Relaxed structures: I4/mcm Mo5Si3(101) on P21/c MoO2(010)

2 cells of Mo5Si3(101) on 4 of MoO2(010), with [010] along [102]; the film is strained by +2.8% and +0.8% in the plane and −1.2% along its normal. The learned potential PET-MAD placed the film on the substrate, for up to three pairs of terminations. DFT then relaxed up to 6 Å on each side of the interface, with the rest of the substrate held and the rest of the film rigid, and the same atoms of each slab alone.

The interface (100 Mo, 80 O and 36 Si atoms), relaxed in r2SCAN+rVV10:
216
Lattice="0.1365 9.7422 0 -11.0676 0 0 0 0 38.4" pbc="T T F"
O -10.906 0.01 6.841
O -5.372 0.01 6.841
O -8.071 4.881 6.841
O -2.537 4.881 6.841
O -6.389 2.703 7.135
O -0.855 2.703 7.135
O -9.087 7.574 7.135
O -3.553 7.574 7.135
Mo -6.162 1.095 8.187
Mo -0.628 1.095 8.187
Mo -8.861 5.966 8.187
Mo -3.327 5.966 8.187
Mo -7.501 3.765 8.284
Mo -1.967 3.765 8.284
Mo -10.199 8.637 8.284
Mo -4.666 8.637 8.284
O -7.832 1.939 9.053
O -2.299 1.939 9.053
O -9.241 4.236 9.118
O -3.707 4.236 9.118
O -10.531 6.81 9.053
O -4.997 6.81 9.053
O -6.406 9.107 9.118
O -0.872 9.107 9.118
O -10.615 1.832 9.51
O -5.081 1.832 9.51
O -7.78 6.703 9.51
O -2.246 6.703 9.51
O -6.333 4.432 9.581
O -0.8 4.432 9.581
O -9.032 9.303 9.581
O -3.498 9.303 9.581
Mo -9.007 1.383 10.603
Mo -3.473 1.383 10.603
Mo -6.172 6.254 10.603
Mo -0.638 6.254 10.603
Mo -10.313 3.479 10.664
Mo -4.78 3.479 10.664
Mo -7.478 8.35 10.664
Mo -1.944 8.35 10.664
O -7.432 0.44 11.545
O -1.898 0.44 11.545
O -10.13 5.311 11.545
O -4.597 5.311 11.545
O -8.682 3.035 11.658
O -3.148 3.035 11.658
O -5.846 7.906 11.658
O -0.313 7.906 11.658
O -10.111 0.585 11.964
O -4.577 0.585 11.964
O -7.276 5.456 11.964
O -1.742 5.456 11.964
O -6.026 2.874 12.051
O -0.492 2.874 12.051
O -8.725 7.745 12.051
O -3.191 7.745 12.051
Mo -6.203 1.039 13.005
Mo -0.669 1.039 13.005
Mo -8.901 5.91 13.005
Mo -3.368 5.91 13.005
Mo -7.563 3.832 13.082
Mo -2.03 3.832 13.082
Mo -10.262 8.703 13.082
Mo -4.728 8.703 13.082
O -7.771 1.969 13.937
O -4.924 6.851 13.938
O -2.232 1.975 14.011
O -9.25 4.246 14.033
O -10.479 6.849 13.962
O -6.404 9.115 14.024
O -3.687 4.252 14.068
O -0.865 9.132 14.074
O -10.646 1.811 14.437
O -7.801 6.708 14.413
O -5.089 1.805 14.463
O -6.333 4.397 14.526
O -0.841 4.415 14.537
O -2.291 6.713 14.45
O -9.068 9.278 14.516
O -3.533 9.285 14.582
Mo -8.957 1.359 15.412
Mo -6.128 6.288 15.383
Mo -0.623 6.28 15.435
Mo -3.44 1.389 15.481
Mo -10.334 3.469 15.485
Mo -4.723 3.47 15.525
Mo -7.479 8.376 15.503
Mo -1.907 8.367 15.509
O -7.448 0.444 16.228
O -8.567 3.109 16.284
O -10.122 5.351 16.298
O -4.56 5.366 16.297
O -5.776 7.959 16.426
O -0.181 7.956 16.405
O -1.82 0.483 16.465
O -3.042 3.063 16.53
O -7.189 5.577 16.847
O -10.038 0.65 16.953
O -0.385 2.883 17.042
O -1.686 5.492 16.95
O -8.618 7.79 16.989
O -4.476 0.619 17.11
O -5.814 2.991 17.081
O -3.068 7.795 17.186
Mo -7.54 3.823 17.685
Mo -8.896 5.892 17.765
Mo -0.655 1.03 17.873
Mo -3.422 5.848 17.861
Mo -1.96 3.846 18.023
Mo -4.814 8.594 18.007
Mo -10.247 8.682 17.958
Mo -5.894 1.204 18.315
O -7.747 1.833 18.255
O -5.309 6.558 18.515
O -10.541 6.759 18.519
O -9.566 4.111 18.573
O -1.005 8.963 18.749
O -3.812 4.032 18.874
O -2.1 2.052 18.968
O -6.619 9.265 19.034
Mo -2.587 7.856 19.343
Mo -8.274 2.843 19.873
Mo -4.035 2.294 20.09
Si -7.902 5.259 20.22
Si -4.911 6.675 20.164
Mo -9.479 7.102 20.192
Mo -2.874 5.147 20.365
Si -10.287 1.568 20.503
Mo -8.235 9.565 20.464
Mo -10.41 4.252 20.581
Mo -5.162 9.217 20.562
Mo -0.35 9.113 20.711
Si -2.91 0.173 20.76
Mo -5.698 4.283 20.992
Si -0.748 6.569 21.037
Si -6.265 1.808 21.15
Mo -1.503 2.366 21.197
Mo -6.987 7.165 21.562
Mo -2.852 7.685 22.157
Mo -8.43 2.763 22.345
Si -3.62 3.397 22.402
Si -9.165 8.252 22.521
Mo -7.275 0.105 22.738
Mo -1.639 4.967 22.732
Mo -9.663 5.719 22.698
Si -1.69 0.151 22.827
Mo -4.2 0.93 22.811
Si -7.181 4.989 22.816
Mo -10.241 0.85 22.977
Mo -4.579 5.757 22.984
Si -10.752 3.353 23.125
Si -5.092 8.268 23.159
Mo -0.348 7.672 23.535
Mo -5.883 2.812 23.626
Mo -1.773 2.309 24.239
Mo -7.226 7.188 24.27
Si -2.484 6.601 24.615
Si -8.078 1.724 24.692
Mo -8.574 4.233 24.887
Mo -2.962 9.086 24.875
Mo -6.096 0.117 24.976
Si -0.564 0.116 24.974
Si -6.029 4.987 24.974
Mo -0.494 4.988 24.976
Mo -3.494 4.241 25.076
Mo -8.959 9.113 25.076
Si -4.006 1.751 25.338
Si -9.472 6.622 25.338
Mo -10.361 2.303 25.721
Mo -4.759 7.174 25.721
Mo -6.165 2.797 26.386
Mo -0.562 7.668 26.386
Si -1.456 3.346 26.765
Si -6.922 8.217 26.765
Mo -1.971 0.859 27.028
Mo -7.437 5.73 27.028
Si -10.474 0.12 27.104
Mo -4.968 0.104 27.119
Mo -10.433 4.975 27.119
Si -4.872 4.991 27.104
Mo -7.934 0.861 27.236
Mo -2.332 5.732 27.236
Si -8.412 3.325 27.47
Si -2.81 8.196 27.47
Mo -3.706 2.788 27.889
Mo -9.171 7.659 27.889
Mo -10.586 2.29 28.547
Mo -4.984 7.161 28.547
Si -5.87 1.774 28.923
Si -0.268 6.645 28.923
Mo -6.31 4.257 29.085
Mo -0.708 9.128 29.085
Si -9.301 0.13 29.252
Mo -3.794 0.074 29.299
Mo -9.259 4.945 29.299
Si -3.699 5.001 29.252
Mo -1.211 4.262 29.379
Mo -6.677 9.133 29.379
Si -1.8 1.764 29.64
Si -7.265 6.635 29.64
Mo -8.124 2.306 30.076
Mo -2.522 7.177 30.076
Mo -3.944 2.856 30.573
Mo -9.409 7.727 30.573
Mo -10.83 0.728 31.075
Si -10.26 3.288 31.098
Mo -5.228 5.599 31.075
Si -4.657 8.159 31.098
Mo -5.769 0.771 31.298
Mo -0.167 5.642 31.298
Mo -2.636 0.089 31.369
Mo -8.101 4.96 31.369
Si -8.264 0.096 31.487
Si -2.662 4.967 31.487
Si -6.237 3.286 31.581
Si -0.635 8.157 31.581

The strained slab of I4/mcm Mo5Si3(101) alone (60 Mo and 36 Si atoms), relaxed in r2SCAN+rVV10:
96
Lattice="0.1365 9.7422 0 -11.0676 0 0 0 0 25.6" pbc="T T F"
Mo -8.331 2.772 6.905
Mo -2.726 7.642 6.901
Si -10.482 1.608 7.513
Mo -4.067 2.42 7.463
Si -4.877 6.482 7.517
Mo -9.533 7.289 7.455
Si -2.758 0.255 7.588
Si -8.226 5.126 7.589
Mo -8.538 0.039 7.779
Mo -2.935 4.908 7.776
Mo -10.674 4.189 7.916
Mo -5.068 9.059 7.919
Si -6.389 1.572 7.962
Si -0.785 6.443 7.961
Mo -5.848 4.111 8.079
Mo -0.243 8.98 8.08
Mo -1.576 2.302 8.634
Mo -7.043 7.178 8.631
Mo -8.443 2.759 9.311
Mo -2.838 7.624 9.306
Si -9.16 8.249 9.748
Si -3.688 3.38 9.75
Mo -7.282 0.136 9.93
Mo -4.23 0.848 9.879
Mo -1.677 5.009 9.928
Mo -9.7 5.723 9.87
Si -1.719 0.113 9.991
Si -7.188 4.988 9.989
Mo -10.235 0.868 10.158
Mo -4.635 5.738 10.158
Si -10.733 3.357 10.363
Si -5.13 8.225 10.363
Mo -5.955 2.785 10.747
Mo -0.355 7.659 10.76
Mo -1.772 2.317 11.437
Mo -7.239 7.188 11.435
Si -8.105 1.738 11.829
Si -2.506 6.607 11.826
Mo -8.585 4.237 12.046
Mo -2.984 9.108 12.046
Mo -6.107 0.118 12.159
Si -0.575 0.117 12.157
Si -6.041 4.988 12.157
Mo -0.505 4.989 12.159
Mo -3.505 4.242 12.258
Mo -8.97 9.114 12.258
Si -4.017 1.752 12.521
Si -9.483 6.623 12.521
Mo -10.372 2.304 12.903
Mo -4.77 7.175 12.903
Mo -6.176 2.798 13.568
Mo -0.574 7.669 13.568
Si -1.468 3.347 13.948
Si -6.933 8.218 13.948
Mo -1.982 0.86 14.211
Mo -7.448 5.731 14.211
Si -10.485 0.121 14.287
Mo -4.979 0.105 14.301
Mo -10.445 4.976 14.301
Si -4.883 4.992 14.287
Mo -7.945 0.862 14.418
Mo -2.343 5.734 14.418
Si -8.424 3.326 14.652
Si -2.822 8.197 14.652
Mo -3.717 2.789 15.072
Mo -9.182 7.66 15.072
Mo -10.597 2.291 15.73
Mo -4.995 7.162 15.73
Si -5.881 1.775 16.106
Si -0.279 6.646 16.106
Mo -6.321 4.258 16.267
Mo -0.719 9.129 16.267
Si -9.312 0.131 16.434
Si -3.71 5.002 16.434
Mo -3.805 0.075 16.482
Mo -9.27 4.946 16.482
Mo -1.223 4.263 16.562
Mo -6.688 9.134 16.562
Si -1.811 1.765 16.822
Si -7.277 6.636 16.822
Mo -8.136 2.307 17.259
Mo -2.534 7.178 17.259
Mo -3.955 2.857 17.755
Mo -9.421 7.728 17.755
Mo -10.841 0.729 18.257
Si -10.271 3.289 18.28
Mo -5.239 5.6 18.257
Si -4.669 8.161 18.28
Mo -5.78 0.772 18.48
Mo -0.178 5.644 18.48
Mo -2.647 0.09 18.551
Mo -8.112 4.961 18.551
Si -8.276 0.097 18.669
Si -2.674 4.968 18.669
Si -6.248 3.287 18.764
Si -0.646 8.158 18.764

The interface (100 Mo, 80 O and 36 Si atoms), relaxed in r2SCAN+rVV10:
216
Lattice="0.1365 9.7422 0 -11.0676 0 0 0 0 38.4" pbc="T T F"
O -10.906 0.01 6.907
O -5.372 0.01 6.907
O -8.071 4.881 6.907
O -2.537 4.881 6.907
O -6.389 2.703 7.201
O -0.855 2.703 7.201
O -9.087 7.574 7.201
O -3.553 7.574 7.201
Mo -6.162 1.095 8.253
Mo -0.628 1.095 8.253
Mo -7.501 3.765 8.35
Mo -1.967 3.765 8.35
Mo -8.861 5.966 8.253
Mo -3.327 5.966 8.253
Mo -10.199 8.637 8.35
Mo -4.666 8.637 8.35
O -7.832 1.939 9.119
O -2.299 1.939 9.119
O -10.531 6.81 9.119
O -4.997 6.81 9.119
O -9.241 4.236 9.184
O -3.707 4.236 9.184
O -6.406 9.107 9.184
O -0.872 9.107 9.184
O -10.615 1.832 9.576
O -5.081 1.832 9.576
O -6.333 4.432 9.647
O -0.8 4.432 9.647
O -7.78 6.703 9.576
O -2.246 6.703 9.576
O -9.032 9.303 9.647
O -3.498 9.303 9.647
Mo -9.007 1.383 10.669
Mo -3.473 1.383 10.669
Mo -10.313 3.479 10.73
Mo -4.78 3.479 10.73
Mo -6.172 6.254 10.669
Mo -0.638 6.254 10.669
Mo -7.478 8.35 10.73
Mo -1.944 8.35 10.73
O -7.432 0.44 11.611
O -1.898 0.44 11.611
O -10.13 5.311 11.611
O -4.597 5.311 11.611
O -8.682 3.035 11.724
O -3.148 3.035 11.724
O -5.846 7.906 11.724
O -0.313 7.906 11.724
O -10.111 0.585 12.03
O -4.577 0.585 12.03
O -7.276 5.456 12.03
O -1.742 5.456 12.03
O -6.026 2.874 12.117
O -0.492 2.874 12.117
O -8.725 7.745 12.117
O -3.191 7.745 12.117
Mo -6.203 1.039 13.072
Mo -0.669 1.039 13.072
Mo -7.563 3.832 13.148
Mo -2.03 3.832 13.148
Mo -8.901 5.91 13.072
Mo -3.368 5.91 13.072
Mo -10.262 8.703 13.148
Mo -4.728 8.703 13.148
O -7.756 1.983 14.034
O -2.23 1.976 14.037
O -10.478 6.843 14.041
O -4.938 6.847 13.994
O -9.23 4.25 14.138
O -3.699 4.244 14.125
O -6.404 9.132 14.108
O -0.861 9.122 14.118
O -10.631 1.808 14.497
O -5.095 1.807 14.508
O -7.812 6.719 14.487
O -2.269 6.687 14.5
O -6.351 4.419 14.577
O -0.823 4.404 14.598
O -9.043 9.291 14.598
O -3.524 9.279 14.598
Mo -8.958 1.404 15.507
Mo -3.421 1.375 15.502
Mo -6.14 6.291 15.46
Mo -0.619 6.25 15.488
Mo -10.321 3.444 15.6
Mo -4.785 3.467 15.571
Mo -7.443 8.379 15.563
Mo -1.946 8.354 15.584
O -4.572 5.357 16.346
O -1.86 0.479 16.408
O -10.098 5.305 16.427
O -5.706 7.982 16.387
O -7.336 0.532 16.454
O -3.091 3.043 16.525
O -8.621 3.065 16.548
O -0.26 7.928 16.507
O -7.207 5.527 16.946
O -10.003 0.65 17
O -4.498 0.671 17.047
O -1.642 5.433 17.024
O -3.085 7.762 17.03
O -0.434 2.921 17.094
O -5.963 2.96 17.071
O -8.629 7.798 17.099
Mo -8.919 5.941 17.803
Mo -3.372 5.884 17.829
Mo -10.311 8.708 17.934
Mo -6.187 1.074 17.969
Mo -2.139 3.752 18.014
Mo -7.562 3.895 18.027
Mo -4.774 8.702 17.998
Mo -0.572 1.073 18.054
O -5.061 6.759 18.477
O -10.548 6.772 18.633
O -4.111 4.179 18.678
O -6.65 9.009 18.659
O -2.26 1.765 18.829
O -7.764 2.079 18.882
O -9.563 4.179 18.878
O -1.108 9.098 18.898
Mo -9.59 2.286 19.924
Mo -3.999 7.174 20.123
Mo -2.902 0.095 20.152
Mo -5.262 4.312 20.297
Mo -8.359 5.073 20.316
Si -2.513 5.147 20.264
Si -10.286 6.876 20.311
Si -4.723 1.825 20.352
Si -8.492 0.077 20.488
Mo -5.843 9.271 20.473
Mo -10.799 9.373 20.455
Mo -0.159 4.368 20.674
Si -6.368 6.685 20.846
Si -0.791 1.975 20.902
Mo -7.092 2.347 21.035
Mo -1.53 7.274 21.34
Mo -2.918 2.949 21.906
Mo -8.395 7.798 21.924
Si -9.207 3.457 22.21
Si -3.633 8.406 22.333
Mo -1.785 0.267 22.441
Mo -4.194 5.779 22.428
Si -7.27 0.221 22.599
Mo -9.764 1.031 22.611
Mo -7.22 5.043 22.59
Si -1.661 5.073 22.593
Mo -4.749 0.973 22.774
Mo -10.166 5.791 22.787
Si -5.227 3.422 22.871
Si -10.665 8.343 22.951
Mo -5.882 7.752 23.329
Mo -0.39 2.907 23.39
Mo -7.332 2.396 24.037
Mo -1.734 7.282 24.013
Si -2.624 1.847 24.349
Si -8.054 6.699 24.389
Mo -3.076 4.311 24.646
Mo -0.633 0.208 24.734
Mo -6.038 5.065 24.731
Mo -8.546 9.159 24.664
Si -6.151 0.195 24.758
Si -0.544 5.088 24.767
Mo -9.042 4.335 24.869
Mo -3.454 9.214 24.859
Si -9.576 1.844 25.113
Si -3.974 6.715 25.113
Mo -4.863 2.397 25.495
Mo -10.329 7.268 25.495
Mo -0.667 2.891 26.16
Mo -6.132 7.762 26.16
Si -7.026 3.439 26.54
Si -1.424 8.31 26.54
Mo -7.534 0.95 26.799
Mo -1.931 5.821 26.799
Mo -10.534 0.192 26.903
Si -4.969 0.211 26.88
Si -10.434 5.082 26.88
Mo -4.932 5.063 26.903
Mo -2.431 0.962 27.012
Mo -7.896 5.833 27.012
Si -2.894 3.435 27.275
Si -8.36 8.306 27.275
Mo -9.27 2.879 27.662
Mo -3.668 7.75 27.662
Mo -5.045 2.386 28.29
Mo -10.511 7.258 28.29
Si -0.361 1.871 28.69
Si -5.827 6.742 28.69
Mo -0.816 4.365 28.865
Mo -6.282 9.236 28.865
Si -3.809 0.208 29.034
Si -9.275 5.079 29.034
Mo -9.387 0.198 29.118
Mo -3.785 5.069 29.118
Mo -6.785 4.339 29.188
Mo -1.183 9.21 29.188
Si -7.37 1.84 29.269
Si -1.768 6.711 29.269
Mo -2.596 2.382 29.864
Mo -8.062 7.254 29.864
Mo -9.497 2.944 30.45
Mo -3.895 7.815 30.45
Mo -5.316 0.939 30.862
Mo -10.782 5.811 30.862
Si -4.592 3.469 31.027
Si -10.057 8.34 31.027
Mo -0.316 0.88 31.109
Mo -5.782 5.751 31.109
Mo -8.172 0.351 31.213
Mo -2.57 5.222 31.213
Si -2.823 0.274 31.365
Si -0.755 3.468 31.362
Si -8.289 5.145 31.365
Si -6.221 8.339 31.362
Mo -7.024 2.933 31.503
Mo -1.422 7.805 31.503

The strained slab of I4/mcm Mo5Si3(101) alone (60 Mo and 36 Si atoms), relaxed in r2SCAN+rVV10:
96
Lattice="0.1365 9.7422 0 -11.0676 0 0 0 0 25.6" pbc="T T F"
Mo -9.396 2.576 7.067
Mo -3.794 7.447 7.067
Si -4.65 1.957 7.244
Si -10.116 6.828 7.244
Mo -2.832 0.158 7.341
Si -8.245 0.296 7.255
Mo -8.298 5.029 7.341
Si -2.643 5.168 7.255
Mo -5.162 4.515 7.536
Mo -10.627 9.386 7.536
Si -0.762 1.972 7.616
Si -6.227 6.843 7.616
Mo -0.126 4.508 7.743
Mo -5.591 9.379 7.743
Mo -7.001 2.464 8.174
Mo -1.399 7.335 8.174
Mo -2.799 3.034 8.777
Mo -8.264 7.905 8.777
Si -9.118 3.608 9.332
Si -3.516 8.48 9.332
Mo -1.635 0.351 9.469
Mo -9.699 1.13 9.47
Mo -7.1 5.222 9.469
Mo -4.097 6.001 9.47
Si -7.219 0.318 9.589
Si -1.617 5.189 9.589
Mo -4.608 1.074 9.735
Mo -10.074 5.945 9.735
Si -5.073 3.573 9.93
Si -10.539 8.444 9.93
Mo -0.338 2.994 10.329
Mo -5.803 7.865 10.329
Mo -7.212 2.52 10.982
Mo -1.61 7.392 10.982
Si -2.512 1.958 11.326
Si -7.978 6.829 11.326
Mo -2.993 4.417 11.616
Mo -8.459 9.288 11.616
Si -6.041 0.313 11.73
Mo -0.501 0.33 11.713
Mo -5.966 5.201 11.713
Si -0.439 5.184 11.73
Mo -8.93 4.46 11.848
Mo -3.328 9.331 11.848
Si -9.473 1.965 12.084
Si -3.871 6.836 12.084
Mo -4.76 2.517 12.466
Mo -10.226 7.388 12.466
Mo -0.564 3.011 13.131
Mo -6.029 7.882 13.131
Si -6.923 3.56 13.511
Si -1.321 8.431 13.511
Mo -7.431 1.071 13.77
Mo -1.829 5.942 13.77
Mo -10.431 0.312 13.874
Si -4.866 0.331 13.85
Si -10.332 5.202 13.85
Mo -4.829 5.183 13.874
Mo -2.328 1.082 13.982
Mo -7.794 5.953 13.982
Si -2.792 3.555 14.246
Si -8.257 8.427 14.246
Mo -9.167 2.999 14.632
Mo -3.565 7.87 14.632
Mo -4.942 2.507 15.261
Mo -10.408 7.378 15.261
Si -0.259 1.991 15.661
Si -5.724 6.862 15.661
Mo -0.713 4.486 15.836
Mo -6.179 9.357 15.836
Si -3.707 0.329 16.005
Si -9.172 5.2 16.005
Mo -9.284 0.319 16.089
Mo -3.682 5.19 16.089
Si -7.268 1.961 16.24
Mo -6.682 4.46 16.159
Si -1.666 6.832 16.24
Mo -1.08 9.331 16.159
Mo -2.493 2.503 16.835
Mo -7.959 7.374 16.835
Mo -9.394 3.065 17.421
Mo -3.792 7.936 17.421
Mo -5.213 1.06 17.832
Mo -10.679 5.931 17.832
Si -4.489 3.589 17.998
Si -9.954 8.46 17.998
Mo -0.214 1 18.08
Mo -5.679 5.871 18.08
Mo -8.069 0.471 18.184
Mo -2.467 5.342 18.184
Si -2.72 0.394 18.336
Si -0.652 3.588 18.332
Si -8.186 5.265 18.336
Si -6.118 8.459 18.332
Mo -6.921 3.054 18.474
Mo -1.319 7.925 18.474

The interface (100 Mo, 80 O and 36 Si atoms), relaxed in r2SCAN+rVV10:
216
Lattice="0.1365 9.7422 0 -11.0676 0 0 0 0 38.4" pbc="T T F"
O -10.906 0.01 6.764
O -5.372 0.01 6.764
O -8.071 4.881 6.764
O -2.537 4.881 6.764
O -6.389 2.703 7.058
O -0.855 2.703 7.058
O -9.087 7.574 7.058
O -3.553 7.574 7.058
Mo -6.162 1.095 8.11
Mo -0.628 1.095 8.11
Mo -8.861 5.966 8.11
Mo -3.327 5.966 8.11
Mo -7.501 3.765 8.207
Mo -1.967 3.765 8.207
Mo -10.199 8.637 8.207
Mo -4.666 8.637 8.207
O -7.832 1.939 8.976
O -2.299 1.939 8.976
O -9.241 4.236 9.041
O -3.707 4.236 9.041
O -10.531 6.81 8.976
O -4.997 6.81 8.976
O -6.406 9.107 9.041
O -0.872 9.107 9.041
O -10.615 1.832 9.433
O -5.081 1.832 9.433
O -7.78 6.703 9.433
O -2.246 6.703 9.433
O -6.333 4.432 9.504
O -0.8 4.432 9.504
O -9.032 9.303 9.504
O -3.498 9.303 9.504
Mo -9.007 1.383 10.526
Mo -3.473 1.383 10.526
Mo -6.172 6.254 10.526
Mo -0.638 6.254 10.526
Mo -10.313 3.479 10.587
Mo -4.78 3.479 10.587
Mo -7.478 8.35 10.587
Mo -1.944 8.35 10.587
O -7.432 0.44 11.467
O -1.898 0.44 11.467
O -10.13 5.311 11.467
O -4.597 5.311 11.467
O -8.682 3.035 11.581
O -3.148 3.035 11.581
O -5.846 7.906 11.581
O -0.313 7.906 11.581
O -10.111 0.585 11.887
O -4.577 0.585 11.887
O -7.276 5.456 11.887
O -1.742 5.456 11.887
O -6.026 2.874 11.974
O -0.492 2.874 11.974
O -8.725 7.745 11.974
O -3.191 7.745 11.974
Mo -6.203 1.039 12.928
Mo -0.669 1.039 12.928
Mo -8.901 5.91 12.928
Mo -3.368 5.91 12.928
Mo -7.563 3.832 13.005
Mo -2.03 3.832 13.005
Mo -10.262 8.703 13.005
Mo -4.728 8.703 13.005
O -7.777 1.968 13.889
O -2.225 1.986 13.9
O -10.458 6.855 13.872
O -4.923 6.86 13.917
O -9.241 4.243 13.972
O -3.685 4.263 13.997
O -6.383 9.132 14.006
O -0.853 9.129 13.99
O -10.646 1.793 14.347
O -5.091 1.819 14.337
O -2.265 6.722 14.339
O -6.344 4.426 14.433
O -0.811 4.415 14.424
O -7.788 6.703 14.371
O -3.51 9.296 14.445
O -9.047 9.259 14.457
Mo -8.983 1.345 15.331
Mo -0.598 6.284 15.319
Mo -3.441 1.395 15.377
Mo -10.334 3.445 15.402
Mo -4.777 3.457 15.42
Mo -6.134 6.282 15.377
Mo -1.921 8.371 15.421
Mo -7.44 8.345 15.487
O -10.116 5.342 16.236
O -7.416 0.479 16.289
O -1.852 0.53 16.278
O -8.637 3.018 16.297
O -4.596 5.322 16.295
O -3.099 3.091 16.409
O -0.221 7.934 16.36
O -5.772 7.964 16.483
O -5.98 2.825 16.844
O -7.194 5.421 16.814
O -1.642 5.502 16.761
O -10.013 0.589 16.899
O -4.478 0.658 16.882
O -0.415 2.906 16.916
O -3.119 7.791 16.942
O -8.639 7.769 16.953
Mo -3.325 5.886 17.643
Mo -8.889 5.748 17.721
Mo -6.201 1.039 17.838
Mo -0.632 1.011 17.802
Mo -7.63 3.692 17.77
Mo -2.023 3.872 17.87
Mo -10.276 8.624 17.875
Mo -4.633 8.772 18
O -1.322 8.932 18.48
O -8.082 1.769 18.589
O -2.318 2.015 18.606
O -9.448 4.074 18.62
O -10.591 6.717 18.562
O -4.94 6.811 18.703
O -3.744 4.406 18.882
O -6.497 9.017 18.973
Mo -3.942 1.457 19.812
Si -9.346 1.599 19.791
Si -7.28 4.986 19.948
Mo -1.119 7.115 19.915
Mo -6.657 2.458 20.011
Si -3.652 6.715 19.988
Mo -9.069 6.992 19.951
Si -1.705 9.54 20.04
Mo -0.927 2.249 20.135
Mo -6.37 7.222 20.216
Si -0.695 4.752 20.403
Si -6.084 0.079 20.469
Mo -4.899 4.422 20.73
Mo -10.36 9.352 20.794
Mo -9.399 3.938 20.87
Mo -3.727 8.82 21.259
Si -2.86 3.357 21.718
Si -8.373 8.325 21.938
Mo -7.991 1.098 22.047
Mo -10.408 6.49 21.979
Si -10.432 1.804 22.102
Mo -4.864 1.773 22.102
Mo -2.405 5.888 22.105
Si -4.888 6.583 22.105
Mo -1.945 1.021 22.318
Mo -7.48 5.88 22.323
Si -6.981 3.422 22.446
Si -1.344 8.244 22.369
Mo -6.099 8.78 22.848
Mo -0.608 3.904 22.902
Mo -4.786 4.428 23.574
Mo -10.292 9.299 23.567
Si -4.084 0.116 23.902
Si -9.557 5.01 23.919
Mo -9.07 2.537 24.148
Mo -3.469 7.394 24.143
Mo -0.478 6.644 24.238
Si -0.535 1.747 24.286
Mo -6.076 1.77 24.265
Si -6.01 6.614 24.285
Mo -3.075 2.528 24.375
Mo -8.563 7.385 24.401
Si -8.139 0.139 24.611
Si -2.538 5.015 24.65
Mo -7.302 4.439 25.014
Mo -1.7 9.31 25.014
Mo -0.431 3.945 25.679
Mo -5.896 8.816 25.679
Si -5.139 3.397 26.058
Si -10.604 8.268 26.058
Mo -10.233 1.014 26.317
Mo -4.631 5.886 26.317
Mo -7.23 1.762 26.423
Si -1.702 1.761 26.422
Si -7.167 6.632 26.422
Mo -1.628 6.633 26.423
Mo -4.251 1.009 26.529
Mo -9.716 5.88 26.529
Si -9.243 3.385 26.727
Si -3.641 8.256 26.727
Mo -2.904 3.951 27.167
Mo -8.369 8.822 27.167
Mo -7.116 4.44 27.808
Mo -1.514 9.311 27.808
Si -6.373 0.097 28.215
Si -0.771 4.968 28.215
Mo -0.274 2.472 28.426
Mo -5.739 7.343 28.426
Mo -8.412 1.758 28.616
Si -2.863 1.764 28.57
Si -8.328 6.635 28.57
Mo -2.809 6.629 28.616
Mo -5.37 2.457 28.694
Mo -10.835 7.329 28.694
Si -10.427 0.102 28.828
Si -4.825 4.973 28.828
Mo -9.565 4.403 29.268
Mo -3.963 9.274 29.268
Mo -2.689 3.945 29.958
Mo -8.154 8.816 29.958
Mo -1.431 0.929 30.448
Mo -6.896 5.8 30.448
Si -7.442 3.26 30.464
Si -1.84 8.131 30.464
Mo -6.302 0.994 30.686
Mo -0.7 5.865 30.686
Mo -9.623 1.716 30.756
Mo -4.021 6.588 30.756
Si -3.871 1.841 30.896
Si -9.336 6.712 30.896
Si -0.498 3.3 31.052
Mo -5.138 4.016 31.132
Si -5.963 8.171 31.052
Mo -10.604 8.887 31.132
Mo -9.382 4.372 31.677
Mo -3.78 9.243 31.677
